Relaxed structures: P4/mbm Nb3Si2(100) on R-3m KTbS2(0001)

6 cells of Nb3Si2(100) on 10 of KTbS2(0001), with [001] along [1-100]; the film is strained by +0.2% and +0.0% in the plane and +0.1% along its normal. The learned potential PET-MAD placed the film on the substrate, for up to three pairs of terminations. DFT then relaxed up to 6 Å on each side of the interface, with the rest of the substrate held and the rest of the film rigid, and the same atoms of each slab alone.

The interface (30 K, 72 Nb, 60 S, 48 Si and 30 Tb atoms), relaxed in r2SCAN+rVV10:
240
Lattice="-6.0574 -3.4972 0 10.0956 -17.4861 0 0 0 50.4" pbc="T T F"
K 6.03 -17.503 7.693
K 4.011 -14.006 7.693
K 1.992 -10.509 7.693
K -0.027 -7.011 7.693
K -2.047 -3.514 7.693
S 6.047 -15.16 9.527
S 4.027 -11.662 9.527
S 2.008 -8.165 9.527
S -0.011 -4.668 9.527
S -2.03 -1.171 9.527
S 4.044 -18.647 9.565
S 2.025 -15.149 9.565
S 0.006 -11.652 9.565
S -2.013 -8.155 9.565
S -4.032 -4.658 9.565
Tb 4.016 -16.332 11.048
Tb 8.092 -16.314 10.998
Tb 1.997 -12.835 11.048
Tb 6.073 -12.816 10.998
Tb -0.022 -9.338 11.048
Tb 4.054 -9.319 10.998
Tb -2.042 -5.841 11.048
Tb 2.035 -5.822 10.998
Tb -4.061 -2.344 11.048
Tb 0.015 -2.325 10.998
S 6.073 -17.475 12.508
S 4.054 -13.978 12.508
S 8.059 -13.997 12.51
S 2.034 -10.481 12.508
S 6.04 -10.5 12.51
S 0.015 -6.984 12.508
S 4.021 -7.003 12.51
S -2.004 -3.486 12.508
S 2.002 -3.506 12.51
S -0.017 -0.008 12.51
K 4.038 -18.652 14.638
K 2.019 -15.155 14.638
K 6.057 -15.155 14.638
K 0 -11.657 14.638
K 4.038 -11.657 14.638
K -2.019 -8.16 14.638
K 2.019 -8.16 14.638
K -4.038 -4.663 14.638
K 0 -4.663 14.638
K -2.019 -1.166 14.638
S 4.038 -16.32 16.786
S 8.076 -16.32 16.786
S 2.019 -12.823 16.786
S 6.057 -12.823 16.786
S 0 -9.326 16.786
S 4.038 -9.326 16.786
S -2.019 -5.829 16.786
S 2.019 -5.829 16.786
S -4.038 -2.331 16.786
S 0 -2.332 16.786
Tb 6.057 -17.486 18.276
Tb 4.038 -13.989 18.276
Tb 8.076 -13.989 18.276
Tb 2.019 -10.492 18.276
Tb 6.057 -10.492 18.276
Tb 0 -6.995 18.276
Tb 4.038 -6.994 18.276
Tb -2.019 -3.497 18.276
Tb 2.019 -3.497 18.276
Tb 0 0 18.276
S 4.038 -18.652 19.765
S 2.019 -15.155 19.765
S 6.057 -15.155 19.765
S 0 -11.657 19.765
S 4.038 -11.657 19.765
S -2.019 -8.16 19.765
S 2.019 -8.16 19.765
S -4.038 -4.663 19.765
S 0 -4.663 19.765
S -2.019 -1.166 19.765
K 4.038 -16.32 21.914
K 8.076 -16.32 21.914
K 2.019 -12.823 21.914
K 6.057 -12.823 21.914
K 0 -9.326 21.914
K 4.038 -9.326 21.914
K -2.019 -5.829 21.914
K 2.019 -5.829 21.914
K -4.038 -2.331 21.914
K 0 -2.332 21.914
S 6.052 -17.448 24.026
S 0 -13.957 23.97
S 4.068 -14.014 23.995
S 8.07 -13.992 23.968
S -2.007 -10.453 24.102
S 2.046 -10.404 24.059
S 0.006 -0.04 24.05
S -4.024 -6.996 24.158
S -0.007 -6.988 24.229
S -1.95 -3.521 24.158
Tb 4.1 -11.648 25.417
Tb 3.98 -18.625 25.48
Tb 8.052 -18.58 25.462
Tb 2.001 -15.17 25.457
Tb 6.081 -15.101 25.509
Tb 0.026 -11.649 25.517
Tb 2.095 -8.142 25.642
Tb -4.037 -4.679 25.602
Tb -2.008 -8.183 25.682
Tb 0.057 -4.65 25.701
S 2.055 -12.867 26.739
S 5.984 -19.758 26.766
S 8.102 -16.234 26.946
S 6.103 -12.791 26.876
S 2.102 -5.817 27.011
S 3.904 -16.357 27.21
S 0.071 -9.52 27.225
S 4.18 -9.222 27.198
S -2.15 -5.735 27.297
S 0.188 -2.39 27.421
K 6.224 -17.523 28.591
K 4.057 -13.725 28.626
K 0.114 -7.003 28.65
K 2.424 -10.872 28.664
K -2.345 -3.033 28.74
Nb 3.485 -16.77 30.129
Nb -3.301 -5.576 30.106
Nb 0.48 -3.052 30.09
Nb 7.397 -14.76 30.235
Nb -0.013 -10.778 30.171
Nb 4.038 -8.869 30.164
Si 4.989 -18.89 30.919
Si 1.587 -13.018 30.862
Si 4.766 -11.288 30.922
Si 1.418 -5.424 30.911
Si 8.152 -17.145 30.956
Si -1.669 -7.307 31.03
Nb 1.187 -15.615 31.523
Nb -5.55 -3.974 31.521
Nb 4.131 -13.807 31.563
Nb -2.2 -9.811 31.575
Nb 0.827 -8.007 31.56
Nb -2.588 -2.118 31.613
Nb 2.866 -18.569 32.442
Nb 5.902 -16.841 32.422
Nb 2.526 -11.008 32.421
Nb -0.791 -5.196 32.411
Nb -0.492 -12.742 32.455
Nb -3.843 -6.944 32.457
Si 6.406 -14.252 32.642
Si -3.288 -4.356 32.596
Si -0.306 -2.611 32.643
Si 3.423 -15.977 32.673
Si 0.055 -10.144 32.71
Si 3.056 -8.445 32.661
Nb 5.504 -19.628 33.516
Nb 8.534 -17.88 33.537
Nb 2.132 -13.777 33.506
Nb 5.158 -12.05 33.522
Nb 1.784 -6.229 33.535
Nb -1.212 -7.959 33.568
Si 4.259 -17.442 34.398
Si 7.259 -15.703 34.393
Si 0.896 -11.616 34.404
Si 3.9 -9.884 34.395
Si -2.471 -5.776 34.389
Si 0.53 -4.05 34.398
Nb 1.744 -16.616 34.734
Nb 4.764 -14.846 34.722
Nb -1.621 -10.793 34.745
Nb 1.407 -9.026 34.74
Nb -4.976 -4.966 34.726
Nb -1.965 -3.2 34.716
Nb 3.411 -19.499 35.757
Nb 6.44 -17.751 35.757
Nb 0.046 -13.671 35.757
Nb 3.075 -11.922 35.757
Nb -3.319 -7.842 35.757
Nb -0.291 -6.093 35.757
Si 2.562 -14.54 36.058
Si 5.591 -12.791 36.058
Si -0.803 -8.711 36.058
Si 2.225 -6.963 36.058
Si -4.168 -2.882 36.058
Si -1.14 -1.134 36.058
Nb 3.822 -16.711 36.913
Nb 6.851 -14.963 36.913
Nb 0.457 -10.883 36.913
Nb 3.486 -9.134 36.913
Nb -2.908 -5.054 36.913
Nb 0.12 -3.305 36.913
Si 5.081 -18.883 37.769
Si 8.11 -17.134 37.769
Si 1.716 -13.054 37.769
Si 4.744 -11.305 37.769
Si -1.65 -7.225 37.769
Si 1.379 -5.477 37.769
Nb 1.208 -15.683 38.047
Nb 4.237 -13.934 38.047
Nb -2.157 -9.854 38.047
Nb 0.872 -8.105 38.047
Nb -5.522 -4.025 38.047
Nb -2.494 -2.277 38.047
Nb 2.877 -18.564 39.074
Nb 5.905 -16.816 39.074
Nb -0.489 -12.736 39.074
Nb 2.54 -10.987 39.074
Nb -3.854 -6.907 39.074
Nb -0.825 -5.158 39.074
Si 3.405 -15.99 39.431
Si 6.434 -14.241 39.431
Si 0.04 -10.161 39.431
Si 3.069 -8.412 39.431
Si -3.325 -4.332 39.431
Si -0.296 -2.584 39.431
Nb 5.505 -19.621 40.243
Nb 8.533 -17.873 40.243
Nb 2.139 -13.793 40.243
Nb 5.168 -12.044 40.243
Nb -1.226 -7.964 40.243
Nb 1.803 -6.215 40.243
Si 4.234 -17.421 41.228
Si 7.263 -15.673 41.228
Si 0.869 -11.593 41.228
Si 3.897 -9.844 41.228
Si -2.497 -5.764 41.228
Si 0.532 -4.015 41.228
Nb 1.717 -16.56 41.357
Nb 4.746 -14.812 41.357
Nb -1.648 -10.732 41.357
Nb 1.38 -8.983 41.357
Nb -5.013 -4.903 41.357
Nb -1.985 -3.154 41.357
Nb 3.518 -19.678 42.246
Nb 6.547 -17.93 42.246
Nb 0.153 -13.85 42.246
Nb 3.182 -12.101 42.246
Nb -3.212 -8.021 42.246
Nb -0.184 -6.272 42.246
Si 2.575 -14.55 42.8
Si 5.604 -12.802 42.8
Si -0.79 -8.722 42.8
Si 2.239 -6.973 42.8
Si -4.155 -2.893 42.8
Si -1.127 -1.144 42.8

The strained slab of P4/mbm Nb3Si2(100) alone (72 Nb and 48 Si atoms), relaxed in r2SCAN+rVV10:
120
Lattice="-6.0574 -3.4972 0 10.0956 -17.4861 0 0 0 25.6" pbc="T T F"
Nb 3.828 -16.656 6.562
Nb 6.856 -14.908 6.562
Nb 0.463 -10.828 6.562
Nb 3.491 -9.079 6.562
Nb -2.903 -4.999 6.562
Nb 0.126 -3.25 6.562
Si 5.111 -18.877 7.028
Si 8.139 -17.128 7.028
Si 1.745 -13.048 7.028
Si 4.774 -11.299 7.028
Si -1.62 -7.219 7.028
Si 1.409 -5.471 7.028
Nb 1.196 -15.595 7.724
Nb 4.225 -13.846 7.724
Nb -2.169 -9.766 7.724
Nb 0.86 -8.017 7.724
Nb -5.534 -3.937 7.724
Nb -2.505 -2.189 7.724
Nb 2.869 -18.491 8.477
Nb 5.898 -16.742 8.477
Nb -0.496 -12.662 8.477
Nb 2.532 -10.914 8.477
Nb -3.862 -6.834 8.477
Nb -0.833 -5.085 8.477
Si 3.4 -15.914 8.94
Si 6.429 -14.166 8.94
Si 0.035 -10.085 8.94
Si 3.063 -8.337 8.94
Si -3.33 -4.257 8.94
Si -0.302 -2.508 8.94
Nb 5.521 -19.586 9.703
Nb 8.549 -17.838 9.703
Nb 2.155 -13.758 9.703
Nb 5.184 -12.009 9.703
Nb -1.21 -7.929 9.703
Nb 1.819 -6.18 9.703
Si 4.278 -17.434 10.571
Si 7.307 -15.686 10.571
Si 0.913 -11.605 10.571
Si 3.942 -9.857 10.571
Si -2.452 -5.777 10.571
Si 0.576 -4.028 10.571
Nb 1.766 -16.583 10.924
Nb 4.795 -14.834 10.924
Nb -1.599 -10.754 10.924
Nb 1.43 -9.005 10.924
Nb -4.964 -4.925 10.924
Nb -1.936 -3.177 10.924
Nb 3.443 -19.483 11.937
Nb 6.472 -17.735 11.937
Nb 0.078 -13.655 11.937
Nb 3.107 -11.906 11.937
Nb -3.287 -7.826 11.937
Nb -0.259 -6.077 11.937
Si 2.594 -14.524 12.237
Si 5.623 -12.775 12.237
Si -0.771 -8.695 12.237
Si 2.258 -6.947 12.237
Si -4.136 -2.866 12.237
Si -1.108 -1.118 12.237
Nb 3.854 -16.695 13.092
Nb 6.883 -14.947 13.092
Nb 0.489 -10.867 13.092
Nb 3.518 -9.118 13.092
Nb -2.876 -5.038 13.092
Nb 0.153 -3.289 13.092
Si 5.113 -18.867 13.948
Si 8.142 -17.118 13.948
Si 1.748 -13.038 13.948
Si 4.776 -11.289 13.948
Si -1.618 -7.209 13.948
Si 1.411 -5.461 13.948
Nb 1.24 -15.667 14.227
Nb 4.269 -13.918 14.227
Nb -2.125 -9.838 14.227
Nb 0.904 -8.089 14.227
Nb -5.49 -4.009 14.227
Nb -2.462 -2.261 14.227
Nb 2.909 -18.548 15.253
Nb 5.937 -16.8 15.253
Nb -0.456 -12.72 15.253
Nb 2.572 -10.971 15.253
Nb -3.822 -6.891 15.253
Nb -0.793 -5.142 15.253
Si 3.437 -15.974 15.61
Si 6.466 -14.225 15.61
Si 0.072 -10.145 15.61
Si 3.101 -8.396 15.61
Si -3.293 -4.316 15.61
Si -0.264 -2.568 15.61
Nb 5.537 -19.605 16.422
Nb 8.566 -17.857 16.422
Nb 2.172 -13.777 16.422
Nb 5.2 -12.028 16.422
Nb -1.194 -7.948 16.422
Nb 1.835 -6.199 16.422
Si 4.266 -17.405 17.407
Si 7.295 -15.657 17.407
Si 0.901 -11.577 17.407
Si 3.929 -9.828 17.407
Si -2.464 -5.748 17.407
Si 0.564 -3.999 17.407
Nb 1.749 -16.544 17.536
Nb 4.778 -14.796 17.536
Nb -1.616 -10.716 17.536
Nb 1.413 -8.967 17.536
Nb -4.981 -4.887 17.536
Nb -1.953 -3.138 17.536
Nb 3.55 -19.663 18.425
Nb 6.579 -17.914 18.425
Nb 0.185 -13.834 18.425
Nb 3.214 -12.085 18.425
Nb -3.18 -8.005 18.425
Nb -0.152 -6.256 18.425
Si 2.607 -14.534 18.979
Si 5.636 -12.786 18.979
Si -0.758 -8.706 18.979
Si 2.271 -6.957 18.979
Si -4.123 -2.877 18.979
Si -1.095 -1.128 18.979

The interface (30 K, 72 Nb, 60 S, 48 Si and 30 Tb atoms), relaxed in r2SCAN+rVV10:
240
Lattice="-6.0574 -3.4972 0 10.0956 -17.4861 0 0 0 50.4" pbc="T T F"
K 6.03 -17.503 7.086
K 4.011 -14.006 7.086
K 1.992 -10.509 7.086
K -0.027 -7.011 7.086
K -2.047 -3.514 7.086
S 6.047 -15.16 8.921
S 4.027 -11.662 8.921
S 2.008 -8.165 8.921
S -0.011 -4.668 8.921
S -2.03 -1.171 8.921
S 4.044 -18.647 8.959
S 2.025 -15.149 8.959
S 0.006 -11.652 8.959
S -2.013 -8.155 8.959
S -4.032 -4.658 8.959
Tb 4.016 -16.332 10.442
Tb 8.092 -16.314 10.392
Tb 1.997 -12.835 10.442
Tb 6.073 -12.816 10.392
Tb -0.022 -9.338 10.442
Tb 4.054 -9.319 10.392
Tb -2.042 -5.841 10.442
Tb 2.035 -5.822 10.392
Tb -4.061 -2.344 10.442
Tb 0.015 -2.325 10.392
S 6.073 -17.475 11.901
S 4.054 -13.978 11.901
S 8.059 -13.997 11.903
S 2.034 -10.481 11.901
S 6.04 -10.5 11.903
S 0.015 -6.984 11.901
S 4.021 -7.003 11.903
S -2.004 -3.486 11.901
S 2.002 -3.506 11.903
S -0.017 -0.008 11.903
K 4.038 -18.652 14.032
K 2.019 -15.155 14.032
K 6.057 -15.155 14.032
K 0 -11.657 14.032
K 4.038 -11.657 14.032
K -2.019 -8.16 14.032
K 2.019 -8.16 14.032
K -4.038 -4.663 14.032
K 0 -4.663 14.032
K -2.019 -1.166 14.032
S 4.038 -16.32 16.18
S 8.076 -16.32 16.18
S 2.019 -12.823 16.18
S 6.057 -12.823 16.18
S 0 -9.326 16.18
S 4.038 -9.326 16.18
S -2.019 -5.829 16.18
S 2.019 -5.829 16.18
S -4.038 -2.331 16.18
S 0 -2.332 16.18
Tb 6.057 -17.486 17.67
Tb 4.038 -13.989 17.67
Tb 8.076 -13.989 17.67
Tb 2.019 -10.492 17.67
Tb 6.057 -10.492 17.67
Tb 0 -6.995 17.67
Tb 4.038 -6.994 17.67
Tb -2.019 -3.497 17.67
Tb 2.019 -3.497 17.67
Tb 0 0 17.67
S 4.038 -18.652 19.159
S 2.019 -15.155 19.159
S 6.057 -15.155 19.159
S 0 -11.657 19.159
S 4.038 -11.657 19.159
S -2.019 -8.16 19.159
S 2.019 -8.16 19.159
S -4.038 -4.663 19.159
S 0 -4.663 19.159
S -2.019 -1.166 19.159
K 4.038 -16.32 21.308
K 8.076 -16.32 21.308
K 2.019 -12.823 21.308
K 6.057 -12.823 21.308
K 0 -9.326 21.308
K 4.038 -9.326 21.308
K -2.019 -5.829 21.308
K 2.019 -5.829 21.308
K -4.038 -2.331 21.308
K 0 -2.332 21.308
S 4.055 -20.969 23.429
S 2.032 -17.48 23.437
S 6.045 -17.487 23.429
S 0.018 -13.978 23.426
S 4.033 -13.998 23.428
S -2.012 -10.482 23.435
S 2.008 -10.489 23.425
S -4.019 -6.992 23.432
S -0.012 -7.005 23.432
S -2.021 -3.503 23.425
Tb 8.096 -18.633 24.906
Tb 6.076 -15.147 24.93
Tb -0.017 -11.659 24.947
Tb 4.059 -11.644 24.901
Tb 2.032 -8.145 24.926
Tb -4.044 -4.672 24.941
Tb 0.025 -4.662 24.916
Tb 4.019 -18.656 24.963
Tb 2.009 -15.165 24.956
Tb -2.038 -8.175 24.97
S 6.066 -19.805 26.389
S 4.057 -16.316 26.423
S 8.07 -16.33 26.405
S 2.025 -12.808 26.384
S 6.055 -12.816 26.38
S 0.009 -9.315 26.416
S 4.042 -9.329 26.386
S -1.998 -5.835 26.408
S 2.005 -5.836 26.409
S 0.012 -2.325 26.366
K -1.996 -3.475 28.2
K 4.03 -13.93 28.276
K 2.035 -10.485 28.266
K 6.086 -17.53 28.362
K 0.013 -7.003 28.403
Si -0.407 -9.656 31.039
Si 2.604 -7.914 31.04
Si 2.946 -15.495 31.068
Si 5.986 -13.738 31.061
Si -3.792 -3.821 31.066
Si -0.754 -2.069 31.062
Nb 2.339 -17.93 31.605
Nb -1.031 -12.093 31.595
Nb -4.395 -6.262 31.596
Nb 5.361 -16.166 31.668
Nb 2.001 -10.347 31.678
Nb -1.37 -4.51 31.663
Nb 0.77 -15.21 32.526
Nb 3.793 -13.45 32.534
Nb -2.594 -9.381 32.512
Nb 0.427 -7.62 32.532
Nb -5.963 -3.548 32.527
Nb -2.938 -1.791 32.533
Si 4.653 -18.445 32.599
Si 7.688 -16.693 32.598
Si 1.284 -12.622 32.595
Si 4.33 -10.864 32.596
Si -2.08 -6.79 32.593
Si 0.961 -5.035 32.592
Nb 3.367 -16.219 33.623
Nb 6.404 -14.464 33.621
Nb -0.001 -10.389 33.614
Nb 3.039 -8.633 33.614
Nb -3.364 -4.561 33.619
Nb -0.326 -2.807 33.618
Si 5.467 -19.847 34.438
Si 8.497 -18.098 34.439
Si 2.101 -14.018 34.438
Si 5.132 -12.268 34.438
Si -1.266 -8.19 34.433
Si 1.768 -6.438 34.433
Nb 2.97 -19.019 34.799
Nb 5.999 -17.272 34.8
Nb -0.396 -13.189 34.795
Nb 2.634 -11.443 34.798
Nb -3.761 -7.361 34.794
Nb -0.731 -5.613 34.796
Nb 1.264 -16.063 35.831
Nb 4.292 -14.313 35.835
Nb -2.101 -10.234 35.829
Nb 0.926 -8.483 35.833
Nb -5.465 -4.406 35.831
Nb -2.438 -2.656 35.834
Si 3.795 -16.949 36.113
Si 6.822 -15.201 36.112
Si 0.429 -11.119 36.109
Si 3.456 -9.372 36.109
Si -2.935 -5.292 36.111
Si 0.092 -3.544 36.111
Nb 5.051 -19.128 36.973
Nb 8.079 -17.379 36.973
Nb 1.686 -13.299 36.973
Nb 4.714 -11.55 36.973
Nb -1.68 -7.47 36.973
Nb 1.349 -5.722 36.973
Si 2.944 -15.47 37.829
Si 5.973 -13.722 37.829
Si -0.421 -9.642 37.829
Si 2.608 -7.893 37.829
Si -3.786 -3.813 37.829
Si -0.758 -2.064 37.829
Nb 2.431 -18.088 38.129
Nb 5.46 -16.34 38.129
Nb -0.934 -12.26 38.129
Nb 2.095 -10.511 38.129
Nb -4.299 -6.431 38.129
Nb -1.27 -4.682 38.129
Nb 0.734 -15.143 39.125
Nb 3.763 -13.394 39.125
Nb -2.631 -9.314 39.125
Nb 0.398 -7.565 39.125
Nb -5.996 -3.485 39.125
Nb -2.967 -1.736 39.125
Si 4.619 -18.377 39.48
Si 7.648 -16.629 39.48
Si 1.254 -12.549 39.48
Si 4.283 -10.8 39.48
Si -2.111 -6.72 39.48
Si 0.917 -4.971 39.48
Nb 3.379 -16.231 40.344
Nb 6.408 -14.482 40.344
Nb 0.014 -10.402 40.344
Nb 3.043 -8.654 40.344
Nb -3.351 -4.574 40.344
Nb -0.322 -2.825 40.344
Si 5.494 -19.892 41.088
Si 8.523 -18.143 41.088
Si 2.129 -14.063 41.088
Si 5.157 -12.314 41.088
Si -1.237 -8.234 41.088
Si 1.792 -6.486 41.088
Nb 2.98 -19.032 41.567
Nb 6.009 -17.283 41.567
Nb -0.385 -13.203 41.567
Nb 2.644 -11.454 41.567
Nb -3.75 -7.374 41.567
Nb -0.721 -5.626 41.567
Nb 1.294 -16.114 42.347
Nb 4.323 -14.366 42.347
Nb -2.071 -10.286 42.347
Nb 0.958 -8.537 42.347
Nb -5.436 -4.457 42.347
Nb -2.407 -2.708 42.347
Si 3.769 -16.903 43.004
Si 6.797 -15.155 43.004
Si 0.404 -11.074 43.004
Si 3.432 -9.326 43.004
Si -2.962 -5.246 43.004
Si 0.067 -3.497 43.004
Nb 5.068 -19.163 43.439
Nb 8.097 -17.415 43.439
Nb 1.703 -13.335 43.439
Nb 4.731 -11.586 43.439
Nb -1.663 -7.506 43.439
Nb 1.366 -5.758 43.439

The strained slab of P4/mbm Nb3Si2(100) alone (72 Nb and 48 Si atoms), relaxed in r2SCAN+rVV10:
120
Lattice="-6.0574 -3.4972 0 10.0956 -17.4861 0 0 0 25.6" pbc="T T F"
Si 2.959 -15.489 6.585
Si 5.988 -13.74 6.585
Si -0.406 -9.66 6.585
Si 2.623 -7.911 6.585
Si -3.771 -3.831 6.585
Si -0.743 -2.083 6.585
Nb 2.344 -17.921 7.154
Nb 5.373 -16.173 7.154
Nb -1.021 -12.092 7.154
Nb 2.008 -10.344 7.154
Nb -4.386 -6.264 7.154
Nb -1.357 -4.515 7.154
Si 4.666 -18.445 8.132
Si 7.694 -16.696 8.132
Nb 0.78 -15.212 8.055
Nb 3.809 -13.464 8.055
Si 1.3 -12.616 8.132
Si 4.329 -10.867 8.132
Nb -2.585 -9.384 8.055
Nb 0.444 -7.635 8.055
Si -2.065 -6.787 8.132
Si 0.964 -5.039 8.132
Nb -5.95 -3.555 8.055
Nb -2.922 -1.806 8.055
Nb 3.381 -16.22 9.151
Nb 6.41 -14.471 9.151
Nb 0.016 -10.391 9.151
Nb 3.045 -8.642 9.151
Nb -3.349 -4.562 9.151
Nb -0.321 -2.814 9.151
Si 5.477 -19.85 9.967
Si 8.506 -18.102 9.967
Si 2.112 -14.021 9.967
Si 5.141 -12.273 9.967
Si -1.253 -8.193 9.967
Si 1.775 -6.444 9.967
Nb 2.978 -19.019 10.331
Nb 6.007 -17.271 10.331
Nb -0.387 -13.191 10.331
Nb 2.641 -11.442 10.331
Nb -3.752 -7.362 10.331
Nb -0.724 -5.613 10.331
Nb 1.273 -16.065 11.366
Nb 4.302 -14.316 11.366
Nb -2.092 -10.236 11.366
Nb 0.937 -8.487 11.366
Nb -5.457 -4.407 11.366
Nb -2.429 -2.659 11.366
Si 3.803 -16.951 11.646
Si 6.831 -15.202 11.646
Si 0.437 -11.122 11.646
Si 3.466 -9.374 11.646
Si -2.928 -5.293 11.646
Si 0.101 -3.545 11.646
Nb 5.06 -19.13 12.506
Nb 8.089 -17.382 12.506
Nb 1.695 -13.302 12.506
Nb 4.723 -11.553 12.506
Nb -1.67 -7.473 12.506
Nb 1.358 -5.724 12.506
Si 2.953 -15.473 13.362
Si 5.982 -13.724 13.362
Si -0.412 -9.644 13.362
Si 2.617 -7.896 13.362
Si -3.777 -3.816 13.362
Si -0.748 -2.067 13.362
Nb 2.441 -18.091 13.662
Nb 5.469 -16.343 13.662
Nb -0.925 -12.262 13.662
Nb 2.104 -10.514 13.662
Nb -4.29 -6.434 13.662
Nb -1.261 -4.685 13.662
Nb 0.743 -15.145 14.658
Nb 3.772 -13.397 14.658
Nb -2.622 -9.317 14.658
Nb 0.407 -7.568 14.658
Nb -5.987 -3.488 14.658
Nb -2.958 -1.739 14.658
Si 4.628 -18.38 15.013
Si 7.657 -16.632 15.013
Si 1.263 -12.552 15.013
Si 4.292 -10.803 15.013
Si -2.102 -6.723 15.013
Si 0.927 -4.974 15.013
Nb 3.389 -16.234 15.877
Nb 6.417 -14.485 15.877
Nb 0.023 -10.405 15.877
Nb 3.052 -8.657 15.877
Nb -3.342 -4.577 15.877
Nb -0.313 -2.828 15.877
Si 5.503 -19.895 16.621
Si 8.532 -18.146 16.621
Si 2.138 -14.066 16.621
Si 5.167 -12.317 16.621
Si -1.227 -8.237 16.621
Si 1.801 -6.488 16.621
Nb 2.99 -19.034 17.1
Nb 6.018 -17.286 17.1
Nb -0.376 -13.206 17.1
Nb 2.653 -11.457 17.1
Nb -3.741 -7.377 17.1
Nb -0.712 -5.628 17.1
Nb 1.304 -16.117 17.88
Nb 4.332 -14.368 17.88
Nb -2.062 -10.288 17.88
Nb 0.967 -8.54 17.88
Nb -5.427 -4.46 17.88
Nb -2.398 -2.711 17.88
Si 3.778 -16.906 18.537
Si 6.807 -15.157 18.537
Si 0.413 -11.077 18.537
Si 3.441 -9.329 18.537
Si -2.952 -5.248 18.537
Si 0.076 -3.5 18.537
Nb 5.077 -19.166 18.972
Nb 8.106 -17.418 18.972
Nb 1.712 -13.338 18.972
Nb 4.741 -11.589 18.972
Nb -1.653 -7.509 18.972
Nb 1.375 -5.76 18.972
